Relaxed structures: amorphous SiO2/HfO2 with an oxide layer of 75% Dy and 25% P

Each slab has the added oxide between SiO2 below and HfO2 above. Learned potentials melted, quenched and relaxed it. DFT then relaxed only its middle, for up to 12 steps.

A slab (Dy6Hf24O110P2Si24), relaxed in r2SCAN:
166
Lattice="10.5 0 0 0 10.5 0 0 0 30" pbc="T T F"
O 3.78 10.468 5.423
O 1.109 0.936 5.502
O 9.047 0.356 5.712
O 6.567 9.819 5.682
O 8.426 7.992 5.84
Si 2.573 0.771 6.182
Si 8.095 9.594 6.214
Si 10.237 1.318 6.337
O 10.096 2.97 6.347
O 6.473 6.124 6.339
Si 5.128 10.182 6.347
O 3.135 2.263 6.521
O 8.878 5.301 6.586
Si 7.968 6.648 6.696
O 5.051 3.951 6.866
O 5.435 1.147 7.029
O 4.681 8.892 7.232
Si 4.541 2.48 7.317
Si 9.962 4.317 7.309
Si 5.628 5.337 7.489
O 0.673 5.413 7.588
O 2.347 10.496 7.618
O 8.275 9.634 7.827
O 10.433 0.871 7.891
O 2.32 7.533 8.007
O 4.578 6.407 8.097
Si 3.906 7.888 8.246
O 7.896 7.128 8.265
Si 0.96 6.769 8.482
O 10.276 7.886 8.47
Si 1.273 0.52 8.722
O 6.603 4.826 8.688
O 9.624 3.639 8.756
Si 8.754 8.41 8.778
O 4.354 2.448 8.923
O 1.742 2.064 9.081
O 4.238 8.448 9.735
Si 3.031 2.598 9.893
O 1.187 6.198 9.977
O 1.271 10.228 10.11
Si 6.911 4.969 10.233
O 8.45 8.783 10.311
Si 9.452 3.585 10.362
O 2.823 4.103 10.443
O 8.457 4.869 10.636
O 6.351 6.384 10.735
O 8.759 2.212 10.819
Si 1.572 5.022 11.041
O 3.098 1.513 11.127
O 6.162 3.796 11.168
O 0.326 3.95 11.152
Si 4.606 9.084 11.19
O 5.655 10.295 11.187
Si 2.17 0.21 11.396
Dy 7.18 1.194 11.809
O 3.117 9.475 11.786
Si 8.79 8.642 11.905
O 10.308 8.283 12.138
Si 6.284 6.895 12.259
O 5.07 7.943 12.286
O 1.914 5.761 12.414
O 1.138 0.487 12.605
O 7.702 7.6 12.646
O 8.367 10.057 12.646
Si 6.239 3.986 12.79
O 5.974 5.544 13.186
O 5.34 2.708 13.337
O 7.733 3.528 13.255
Dy 1.372 7.59 13.381
Si 0.685 0.468 14.121
O 10.03 1.574 14.429
O 10.024 6.711 14.381
O 2.858 8.933 14.416
O 7.137 1.271 14.545
Si 5.588 1.856 14.765
Hf 8.801 3.025 14.836
O 0.03 9.631 14.779
O 4.564 0.601 14.924
Dy 8.232 9.843 14.932
O 1.934 0.773 15.16
O 10.463 4.326 15.233
Si 3.245 10.182 15.296
O 8.21 5.218 15.428
P 9.677 5.737 15.459
O 5.576 2.943 15.932
O 6.542 8.824 16.065
O 2.621 6.1 16.42
O 8.363 2.907 16.765
O 10.166 6.17 16.823
O 3.117 9.779 16.886
O 8.917 10.265 16.917
O 2.531 3.158 17.05
Dy 6.627 4.43 16.977
Hf 1.376 4.757 16.955
Dy 0.678 10.347 16.988
O 6.006 6.596 17.139
P 6.394 8.069 17.345
Dy 3.781 6.494 18.128
O 7.587 8.205 18.315
O 5.214 8.523 18.334
O 10.474 4.083 18.431
O 4.867 4.454 18.519
O 0.044 8.879 18.502
O 2.182 0.975 18.569
O 10.178 1.113 18.643
O 4.725 1.158 18.743
Hf 3.46 2.836 18.708
Hf 8.945 2.809 18.686
O 2.249 5.108 18.907
Hf 8.772 9.969 18.927
O 7.446 4.08 19.036
Hf 3.467 9.924 18.955
O 2.614 8.026 19.139
O 7.657 1.293 19.169
Hf 0.969 1.159 20.247
Hf 0.818 4.561 20.195
Hf 0.924 8.294 20.185
Hf 6.033 0.982 20.262
O 2.154 2.883 20.302
Hf 6.018 4.805 20.265
Hf 6.283 8.005 20.306
O 7.297 6.377 20.436
O 7.31 9.721 20.402
O 0.106 6.425 20.613
O 4.754 6.451 20.571
O 2.108 10.001 20.558
O 5.141 2.883 20.709
O 9.995 2.892 20.674
O 4.791 9.836 20.66
O 10.03 9.942 20.71
O 0.762 1.148 22.355
O 6.015 1.148 22.361
O 0.766 4.644 22.354
O 6.015 4.649 22.362
O 0.764 8.145 22.355
O 6.018 8.145 22.36
O 8.736 1.149 22.549
O 8.738 4.651 22.548
O 8.739 8.149 22.549
O 3.49 1.15 22.557
O 3.488 4.651 22.556
O 3.487 8.152 22.557
Hf 4.604 2.902 22.846
Hf 9.852 2.9 22.835
Hf 4.602 6.402 22.847
Hf 9.854 6.4 22.836
Hf 4.604 9.901 22.849
Hf 9.853 9.901 22.837
Hf 2.017 1.149 23.942
Hf 7.269 1.147 23.943
Hf 2.016 4.647 23.942
Hf 7.271 4.65 23.943
Hf 2.014 8.148 23.943
Hf 7.272 8.146 23.943
O 0.723 2.9 24.309
O 5.976 2.902 24.318
O 0.722 6.399 24.31
O 5.976 6.404 24.317
O 0.723 9.899 24.31
O 5.978 9.899 24.318
O 3.164 2.9 24.369
O 8.417 2.9 24.362
O 3.162 6.4 24.37
O 8.419 6.398 24.366
O 3.163 9.9 24.372
O 8.419 9.898 24.365

A slab (Dy6Hf24O110P2Si24), relaxed in r2SCAN:
166
Lattice="10.5 0 0 0 10.5 0 0 0 30" pbc="T T F"
O 2.121 7.28 5.44
O 0.8 4.905 5.456
O 3.674 9.359 5.745
O 4.831 1.484 5.85
O 0.813 2.128 5.801
O 10.127 7.461 5.811
O 3.021 3.514 5.917
Si 0.868 6.426 6.024
O 6.137 9.443 6.08
Si 1.425 3.586 6.205
O 0.05 10.174 6.214
Si 4.831 10.38 6.324
Si 3.241 7.932 6.412
Si 4.372 2.923 6.605
O 5.405 4.219 6.59
O 4.287 6.705 6.596
O 6.742 6.724 6.833
Si 9.913 8.779 6.765
Si 0.687 0.964 6.951
O 8.355 8.876 6.994
Si 6.857 8.357 7.077
Si 5.452 5.758 7.203
O 1.055 6.288 7.642
O 2.126 0.716 7.694
O 1.073 3.748 7.78
O 2.691 8.242 7.929
O 4.603 10.493 7.916
O 4.023 2.496 8.148
O 10.264 1.556 8.175
O 0.096 8.623 8.227
Si 3.498 0.993 8.546
Si 1.317 7.613 8.532
O 6.269 8.581 8.562
O 5.309 5.519 8.81
Si 0.381 2.865 8.934
O 1.698 2.813 9.953
O 3.444 0.71 10.121
O 9.734 3.101 10.109
O 1.253 7.451 10.11
Si 6.236 8.63 10.153
Si 4.908 5.848 10.312
O 3.314 5.918 10.324
O 5.766 10.079 10.649
O 7.716 8.32 10.705
O 5.337 7.372 10.779
Si 2.05 6.491 11.126
O 5.384 4.626 11.245
Si 4.545 0.449 11.326
O 1.177 5.127 11.284
Si 1.754 3.605 11.36
O 5.1 1.947 11.733
Si 9.668 2.791 11.734
O 9.254 1.303 12.206
O 3.116 3.591 12.202
Si 4.786 3.461 12.255
Si 8.044 8.089 12.266
O 0.685 2.924 12.391
O 8.782 3.979 12.352
O 8.982 6.729 12.367
O 2.309 7.319 12.465
O 3.972 10.045 12.493
O 9.207 9.201 12.604
Si 9.583 0.148 13.327
Si 9.012 5.308 13.252
O 6.817 8.072 13.279
Dy 4.355 8.146 13.466
Dy 0.338 7.828 13.642
O 5.167 3.846 13.723
O 0.617 10.28 13.739
O 10.498 5.465 13.887
O 7.832 5.4 14.312
O 8.719 0.327 14.664
Dy 1.702 4.256 14.656
O 3.137 5.94 14.715
O 5.486 7.105 15.228
O 3.964 9.461 15.209
O 1.669 8.126 15.279
O 9.25 8.065 15.27
Hf 7.48 6.997 15.479
Dy 1.942 10.46 15.529
Dy 5.224 4.648 15.671
O 1.317 2.399 15.792
Si 2.398 6.795 15.928
O 6.118 2.567 16.035
O 3.428 3.607 16.284
Hf 8.867 9.771 16.345
O 1.271 5.735 16.465
Hf 5.022 8.582 16.637
O 7.107 8.701 16.639
O 7.008 5.667 16.908
O 0.243 10.276 16.922
O 3.505 7.278 16.954
P 6.273 1.59 17.142
Si 2.345 2.686 17.056
O 5.24 0.399 17.191
O 7.687 0.836 17.169
O 2.67 1.133 17.513
O 1.868 3.544 18.367
O 6.293 2.192 18.546
O 9.125 4.212 18.609
Dy 0.458 5.538 18.595
O 9.088 6.816 18.598
O 4.885 8.645 18.621
O 9.123 9.671 18.771
O 5.175 5.457 18.915
Hf 7.508 5.525 18.907
O 2.195 9.369 18.858
Hf 0.537 0.042 18.991
Hf 3.923 0.116 19.022
O 2.639 6.184 19.219
Hf 7.471 0.475 19.342
O 0.417 1.838 19.816
P 3.993 5.706 19.817
O 5.683 0.071 19.971
O 7.201 7.153 20.128
O 3.231 1.491 20.178
Hf 9.143 8.095 20.247
O 0.452 7.092 20.28
Hf 2.072 2.993 20.366
Hf 9.224 3.296 20.399
Hf 2.233 8.033 20.448
O 8.301 1.609 20.51
Hf 5.719 8.514 20.464
O 3.669 4.45 20.679
O 7.67 4.524 20.746
O 0.488 4.333 20.792
O 4.218 6.913 20.782
O 0.429 9.541 20.762
O 3.774 9.423 20.891
O 7.605 9.476 20.861
O 2.206 3.137 22.507
O 5.703 3.139 22.509
O 9.205 3.134 22.511
O 2.205 8.385 22.523
O 5.704 8.387 22.523
O 9.204 8.383 22.521
O 2.206 0.411 22.71
O 5.708 0.412 22.712
O 9.206 0.406 22.715
O 2.205 5.664 22.708
O 5.711 5.663 22.713
O 9.208 5.662 22.709
Hf 0.456 4.549 22.993
Hf 7.458 4.549 22.996
Hf 3.957 4.551 22.993
Hf 0.457 9.797 23.006
Hf 3.956 9.799 23.006
Hf 7.455 9.797 23.008
Hf 2.207 1.888 24.092
Hf 5.707 1.887 24.093
Hf 9.207 1.883 24.095
Hf 2.207 7.13 24.102
Hf 5.708 7.132 24.104
Hf 9.208 7.13 24.102
O 0.457 0.739 24.525
O 3.957 0.74 24.523
O 7.457 0.738 24.528
O 0.459 3.178 24.464
O 3.953 3.179 24.464
O 7.452 3.176 24.466
O 0.456 5.983 24.524
O 3.956 5.984 24.522
O 7.462 5.983 24.526
O 0.457 8.425 24.478
O 3.955 8.425 24.478
O 7.452 8.424 24.48

A slab (Dy6Hf24O110P2Si24), relaxed in r2SCAN:
166
Lattice="10.5 0 0 0 10.5 0 0 0 29" pbc="T T F"
O 8.537 1.519 5.031
O 7.318 6.586 5.133
O 7.627 9.33 5.067
O 8.149 4.062 5.306
O 9.685 7.836 5.263
O 0.241 3.421 5.374
O 1.026 5.926 5.537
Si 9.214 2.897 5.69
O 5.529 4.662 5.678
Si 8.112 7.9 5.698
Si 7.677 0.293 5.762
O 2.837 4.144 5.925
Si 7.079 5.138 5.868
Si 0.442 7.311 6.116
O 6.146 0.677 6.195
Si 1.261 4.443 6.175
O 1.574 8.473 6.382
Si 4.309 4.074 6.604
O 4.557 2.524 6.916
O 8.451 0.153 7.18
O 9.367 2.627 7.288
O 7.882 7.853 7.319
Si 5.653 1.527 7.515
O 7.405 5.312 7.459
O 10.353 6.924 7.567
O 3.285 7.091 7.68
O 0.984 4.418 7.795
Si 2.449 8.462 7.765
Si 8.473 1.536 8.048
O 4.376 4.827 8.038
O 7.002 2.208 8.118
O 3.362 9.729 8.113
Si 7.291 6.694 8.308
O 5.745 7.101 8.456
Si 4.351 6.326 8.614
O 5.244 0.656 8.775
O 1.437 8.368 9.03
Si 0.31 7.218 9.132
Si 3.885 0.091 9.38
Si 0.99 4.321 9.427
O 8.905 1.407 9.587
O 10.066 3.727 9.835
O 7.712 6.214 9.757
O 0.981 5.899 9.856
O 3.108 1.317 10.049
O 9.654 7.75 10.114
O 3.995 6.316 10.189
O 2.07 3.553 10.384
Si 9.011 2.734 10.509
O 4.201 9.495 10.508
O 7.716 3.679 10.745
Si 7.537 5.256 11.049
Si 2.603 2.255 11.323
O 6.033 5.366 11.631
Si 4.73 6.311 11.632
Si 9.378 7.426 11.707
O 9.471 2.145 11.921
O 8.709 5.922 11.966
Si 4.826 9.347 11.953
O 5.296 7.784 12.113
O 1.669 1.288 12.207
O 8.288 8.518 12.207
O 6.189 10.174 12.21
O 3.749 2.778 12.401
O 0.261 7.457 12.474
O 3.63 6.101 12.762
O 0.907 3.77 12.982
Dy 1.488 5.835 13.055
Si 7.326 9.424 13.113
O 3.713 9.476 13.127
Si 10.198 2.801 13.169
O 8.287 0.196 13.63
O 8.99 3.662 13.934
Dy 1.951 0.159 14.034
Si 4.189 2.74 14.022
O 10.402 1.485 14.189
O 5.782 2.807 14.215
Hf 4.083 7.773 14.337
O 6.629 8.7 14.357
O 2.182 7.381 14.546
P 9.414 0.335 14.666
O 3.639 1.353 14.756
O 10.328 9.652 14.828
O 3.489 3.984 14.869
O 10.434 5.551 14.888
P 9.114 4.782 15.036
O 7.866 5.601 14.986
O 5.158 6.336 15.166
Dy 6.962 2.462 15.927
O 8.786 0.834 15.96
O 4.046 8.868 16.046
Dy 7.027 7.4 16.062
Dy 0.827 7.216 16.24
O 1.815 0.36 16.325
O 9.089 3.899 16.308
Hf 4.321 5.003 16.388
O 9.109 7.585 16.643
Hf 3.755 0.411 16.851
O 5.712 1.094 17.058
O 5.523 3.63 17.122
O 2.966 6.328 17.189
Dy 10.398 0.298 17.572
O 5.631 6.208 17.689
O 6.18 8.75 17.69
O 0.742 8.732 17.877
O 0.426 2.443 17.963
O 0.322 5.848 17.964
Hf 4.31 7.812 18.059
Hf 9.417 3.822 18.34
O 7.81 2.631 18.378
O 3.542 1.785 18.451
O 3.441 9.64 18.479
O 8.338 5.51 18.6
Hf 9.426 7.504 18.611
O 8.792 9.628 18.681
Hf 5.726 2.315 18.822
O 2.822 4.181 19.195
Hf 1.837 2.453 19.394
Hf 1.728 5.75 19.422
Hf 6.955 9.351 19.415
Hf 6.595 5.899 19.486
O 2.925 7.372 19.555
Hf 1.821 9.097 19.554
O 0.949 0.481 19.687
O 7.894 7.555 19.849
O 5.844 0.553 19.874
O 5.698 4.098 19.903
O 5.448 7.636 19.905
O 0.279 4.055 19.961
O 0.4 7.537 20.047
O 1.596 2.3 21.608
O 6.844 2.305 21.587
O 1.595 5.805 21.61
O 6.842 5.809 21.589
O 1.596 9.307 21.609
O 6.841 9.316 21.585
O 4.315 2.307 21.791
O 9.569 2.302 21.795
O 4.312 5.809 21.787
O 9.569 5.806 21.798
O 4.312 9.308 21.789
O 9.569 9.305 21.793
Hf 0.187 0.554 22.09
Hf 5.432 0.558 22.07
Hf 0.184 4.054 22.092
Hf 5.43 4.059 22.07
Hf 0.185 7.556 22.092
Hf 5.429 7.56 22.068
Hf 2.851 2.304 23.189
Hf 8.092 2.303 23.176
Hf 2.851 5.806 23.19
Hf 8.092 5.807 23.177
Hf 2.851 9.306 23.19
Hf 8.092 9.307 23.174
O 6.8 0.563 23.546
O 6.799 4.06 23.544
O 6.799 7.565 23.539
O 1.556 0.558 23.567
O 4 0.555 23.607
O 9.242 0.553 23.608
O 1.554 4.056 23.567
O 3.998 4.058 23.605
O 9.238 4.053 23.608
O 1.555 7.557 23.567
O 3.999 7.556 23.606
O 9.239 7.557 23.61

A slab (Dy6Hf24O110P2Si24), relaxed in r2SCAN:
166
Lattice="10.5 0 0 0 10.5 0 0 0 29" pbc="T T F"
O 0.289 7.352 5.07
O 8.168 8.371 5.069
O 7.539 0.433 5.229
O 5.524 9.154 5.2
O 8.546 5.795 5.278
O 2.95 8.216 5.275
O 7.878 3.098 5.604
Si 9.219 7.242 5.603
Si 7.068 9.426 5.67
O 3.415 0.221 5.931
Si 4.06 9.236 5.93
O 9.895 1.526 5.997
O 10.325 4.081 5.975
Si 1.636 7.568 5.997
Si 8.265 1.59 6.106
O 1.94 2.366 6.124
Si 8.732 4.411 6.097
Si 0.412 2.685 6.54
O 2.099 6.208 6.769
Si 2.875 1.327 6.974
O 9.375 7.399 7.22
O 1.203 8.597 7.186
O 7.112 9.356 7.302
O 4.313 8.902 7.481
O 4.19 2.051 7.62
O 8.316 4.594 7.641
O 7.849 1.303 7.684
O 9.588 9.929 7.934
Si 10.303 8.498 7.984
O 1.874 0.763 8.165
O 0.317 2.795 8.169
O 5.764 4.244 8.17
O 3.12 4.274 8.194
Si 2.657 5.803 8.244
Si 8.041 10.284 8.27
Si 4.426 3.384 8.523
O 3.954 6.67 8.7
Si 7.209 4.543 8.778
Si 4.164 8.265 8.967
Si 1.077 1.78 9.208
O 1.35 5.811 9.2
O 7.364 5.981 9.524
O 0.074 8.096 9.516
O 5.555 8.424 9.772
O 7.616 10.084 9.796
O 7.509 3.429 9.916
O 2.975 8.84 9.934
O 4.619 2.961 10.059
O 10.453 1.169 10.214
O 2.14 2.456 10.227
Si 0.638 6.765 10.266
Si 6.732 9.039 10.664
O 9.773 6.158 10.896
Si 8.161 6.332 10.876
Si 3.523 2.324 11.089
O 7.739 7.864 11.201
O 3.876 0.729 11.294
O 1.762 7.077 11.388
Si 7.635 3.504 11.508
Si 2.35 8.618 11.47
Si 10.091 1.437 11.78
O 9.006 2.738 11.917
O 7.751 5.121 11.941
O 6.11 9.855 11.923
O 1.114 9.408 12.079
O 9.123 0.251 12.347
Si 4.563 10.25 12.384
O 6.525 2.833 12.456
O 3.63 3.127 12.458
O 3.691 8.832 12.466
O 0.729 1.856 12.808
Dy 9.864 8.933 13.38
Dy 7.679 1.334 13.696
O 4.739 0.484 13.783
O 8.204 7.554 13.845
Hf 4.951 3.327 14.008
O 0.008 5.436 13.956
O 5.905 4.966 14.196
Dy 8.006 5.368 14.334
O 2.253 6.697 14.325
Dy 0.578 3.218 14.439
O 8.997 2.587 14.913
P 0.861 6.367 14.903
O 8.457 10.144 15.032
O 0.165 7.719 15.12
Hf 3.831 7.838 15.139
O 6.06 2.01 15.155
O 3.292 3.569 15.162
O 5.701 8.806 15.33
Hf 7.62 8.353 15.652
O 3.213 9.576 15.695
Hf 4.941 0.32 15.897
O 7.948 6.397 16.14
O 0.988 5.457 16.152
O 1.299 2.301 16.259
O 4.094 6.64 16.541
Si 2.797 2.907 16.555
Dy 8.537 1.192 16.835
O 3.665 1.55 16.818
O 6.412 0.439 17.381
Dy 1.687 0.257 17.612
O 7.359 4.308 17.602
O 8.184 8.487 17.557
O 2.862 4 17.795
O 9.959 10.433 17.753
O 9.729 3.85 18.068
Hf 8.098 6.35 18.172
Hf 0.863 5.285 18.279
O 3.126 9.353 18.292
O 6.156 6.817 18.353
O 10.113 6.825 18.439
Hf 4.295 5.966 18.48
O 2.338 6.635 18.629
P 8.3 3.724 18.659
O 7.972 2.24 18.91
O 1.783 1.732 19.035
Hf 9.459 8.985 19.18
Hf 6.184 1.002 19.419
O 4.71 2.171 19.437
Hf 2.611 8.294 19.73
Hf 2.933 3.026 19.82
O 8.169 4.717 19.827
O 4.426 7.412 19.942
O 8.138 7.523 19.905
Hf 6.26 8.192 19.922
O 0.877 9.342 19.871
O 7.851 10.052 19.937
O 1.304 4.484 20.001
O 4.359 4.694 19.973
O 5.08 9.943 19.98
O 2.834 1.101 21.646
O 6.331 1.098 21.645
O 9.834 1.096 21.645
O 2.827 6.349 21.64
O 6.334 6.346 21.642
O 9.836 6.346 21.642
O 2.832 3.823 21.836
O 6.334 3.821 21.836
O 9.834 3.818 21.832
O 2.834 9.075 21.837
O 6.333 9.071 21.834
O 9.834 9.07 21.833
Hf 1.082 4.94 22.124
Hf 4.583 4.938 22.124
Hf 8.085 4.938 22.125
Hf 1.084 10.191 22.128
Hf 4.584 10.191 22.128
Hf 8.084 10.188 22.127
Hf 2.833 2.355 23.229
Hf 6.333 2.353 23.227
Hf 9.833 2.354 23.227
Hf 2.832 7.603 23.225
Hf 6.333 7.603 23.224
Hf 9.834 7.603 23.225
O 1.083 1.063 23.6
O 4.584 1.064 23.601
O 8.083 1.062 23.596
O 1.083 6.312 23.598
O 4.579 6.313 23.592
O 8.085 6.312 23.595
O 1.081 3.505 23.654
O 4.582 3.505 23.654
O 8.085 3.504 23.655
O 1.082 8.754 23.654
O 4.584 8.753 23.654
O 8.082 8.753 23.653

A slab (Dy6Hf24O110P2Si24), relaxed in r2SCAN:
166
Lattice="10.5 0 0 0 10.5 0 0 0 30" pbc="T T F"
O 8.62 4.161 5.462
O 0.747 5.16 5.62
O 5.714 4.137 5.654
O 2.702 7.331 5.747
O 5.277 7.773 5.934
O 3.892 2.138 6.082
Si 7.195 4.681 6.132
O 7.341 6.293 6.071
Si 10.064 4.243 6.282
Si 2.022 5.938 6.337
O 3.81 9.864 6.259
O 3.202 4.806 6.37
Si 4.367 3.67 6.505
Si 3.845 8.242 6.502
O 0.061 2.708 6.631
O 7.486 8.92 6.72
Si 6.628 7.547 6.788
O 9.301 0.423 6.9
Si 3.911 0.792 7.04
O 9.757 8.275 7.633
Si 8.727 9.537 7.551
O 7.202 4.192 7.67
O 9.688 4.899 7.733
O 1.394 6.51 7.719
Si 9.943 1.676 7.755
O 5.21 1.019 8.036
O 2.667 0.768 8.051
O 4.679 3.568 8.094
O 3.847 7.892 8.106
O 6.277 7.185 8.355
Si 0.535 7.675 8.44
Si 8.517 4.153 8.59
O 8.979 2.593 8.707
O 1.433 8.998 8.684
O 0.371 0.977 8.886
Si 5.148 2.332 9.023
O 8.257 10.079 9.002
Si 1.675 0.043 9.088
Si 4.896 7.31 9.212
O 6.525 2.716 9.824
O 8.353 4.994 9.89
O 0.036 7.146 9.882
O 4.309 5.994 9.993
O 4.083 2.159 10.227
O 4.9 8.379 10.382
O 2.123 0.13 10.633
Si 7.875 10.293 10.561
O 6.268 10.404 10.765
O 8.254 1.285 11.139
O 1.914 5.965 11.241
Si 7.154 2.472 11.318
Si 3.526 5.799 11.439
Si 0.492 6.723 11.379
O 8.392 9.01 11.429
Si 8.396 5.256 11.452
Si 5.358 9.328 11.566
Si 4.223 2.688 11.745
O 7.401 6.507 11.66
O 3.813 4.229 11.91
O 9.896 5.626 11.929
O 7.804 3.826 12.038
Si 2.714 0.259 12.125
O 5.772 2.389 12.271
O 0.476 8.038 12.331
O 4.149 10.074 12.252
Si 7.664 7.921 12.442
O 3.058 1.842 12.537
O 3.959 6.708 12.657
O 6.212 8.599 12.728
O 1.787 10.11 13.218
Si 0.544 9.126 13.559
O 9.804 10.248 13.63
O 8.253 1.699 13.808
O 0.302 2.106 13.774
O 8.409 7.515 13.785
P 9.649 1.233 14.192
Dy 6.745 3.422 14.479
Dy 2.317 2.955 14.602
O 6.196 5.678 14.685
Dy 4.162 6.352 14.744
O 0.757 8.387 14.941
O 4.683 3.089 15.023
O 8.429 4.63 15.378
O 2.635 4.984 15.462
Hf 7.847 6.586 15.472
O 2.778 1.264 15.694
O 9.616 1.106 15.778
O 4.08 8.199 15.969
O 8.685 8.823 16.086
O 7.109 2.065 16.311
O 5.845 9.937 16.391
Hf 7.851 0.052 16.491
O 0.905 3.1 16.503
O 6.296 7.411 16.743
Hf 0.118 8.165 16.833
Dy 4.838 1.886 16.853
Dy 9.19 3.33 16.935
P 5.234 8.582 16.859
O 9.234 6.543 17.012
O 1.452 6.792 17.261
Hf 1.771 1.337 17.368
Hf 2.028 4.908 17.377
O 0.705 9.995 17.638
O 3.497 0.303 17.92
O 3.016 2.964 17.941
O 0.096 4.648 18.437
O 7.506 4.972 18.397
O 3.8 5.308 18.355
O 4.959 8.553 18.389
O 7.808 10.297 18.357
Dy 5.678 6.275 18.792
O 5.723 2.776 18.852
Hf 9.164 6.234 18.984
O 10.12 8.062 19.044
O 8.846 2.64 19.094
O 0.733 1.528 19.301
O 7.501 7.338 19.585
Hf 0.313 9.929 19.646
Hf 7.25 3.537 19.849
Hf 3.876 3.577 19.815
Hf 3.865 10.343 19.769
Hf 0.194 3.353 20.044
Hf 7.433 9.258 20.004
O 3.652 1.684 20.132
O 2 4.278 20.368
O 5.574 4.801 20.486
O 9.113 4.794 20.545
O 2.083 9.798 20.476
O 5.723 10.091 20.524
O 9.086 10.184 20.602
O 0.342 3.466 22.173
O 3.841 3.472 22.17
O 7.349 3.466 22.173
O 0.346 8.716 22.181
O 3.844 8.72 22.178
O 7.354 8.715 22.181
O 0.341 0.744 22.376
O 3.843 0.746 22.37
O 7.346 0.742 22.375
O 0.344 5.994 22.374
O 3.845 5.998 22.366
O 7.346 5.995 22.37
Hf 2.095 4.884 22.654
Hf 5.594 4.885 22.654
Hf 9.095 4.881 22.658
Hf 2.092 10.132 22.663
Hf 5.593 10.133 22.662
Hf 9.095 10.13 22.667
Hf 0.342 2.221 23.761
Hf 3.842 2.221 23.755
Hf 7.343 2.219 23.759
Hf 0.345 7.467 23.765
Hf 3.846 7.468 23.76
Hf 7.348 7.466 23.764
O 2.092 3.516 24.129
O 5.591 3.515 24.125
O 9.093 3.515 24.134
O 2.094 8.764 24.137
O 5.596 8.764 24.134
O 9.098 8.762 24.143
O 2.093 1.076 24.185
O 5.591 1.075 24.183
O 9.091 1.073 24.189
O 2.098 6.321 24.182
O 5.595 6.322 24.181
O 9.094 6.32 24.186
